Relaxed crystal structures

LaYbO3 (Pnma), relaxed in r2SCAN:
{"group": "Pnma", "cell": {"a": 6.015, "b": 8.406, "c": 5.835}, "sites": [["La", "4c", 0.0491, 0.25, 0.4845], ["Yb", "4a", 0, 0, 0], ["O", "4c", 0.4452, 0.25, 0.6225], ["O", "8d", 0.1975, 0.5658, 0.6966]]}

LaScO3 (R3c), relaxed in r2SCAN:
{"group": "R3c", "cell": {"a": 5.761, "c": 13.924}, "sites": [["La", "6a", 0, 0, 0.283], ["Sc", "6a", 0, 0, 0.0254], ["O", "18b", 0.0809, 0.3405, 0.1031]]}

LuYO3 (R3c), relaxed in r2SCAN:
{"group": "R3c", "cell": {"a": 5.708, "c": 14.929}, "sites": [["Y", "6a", 0, 0, 0.29], ["Lu", "6a", 0, 0, 0.0062], ["O", "18b", 0.0461, 0.3675, 0.0675]]}
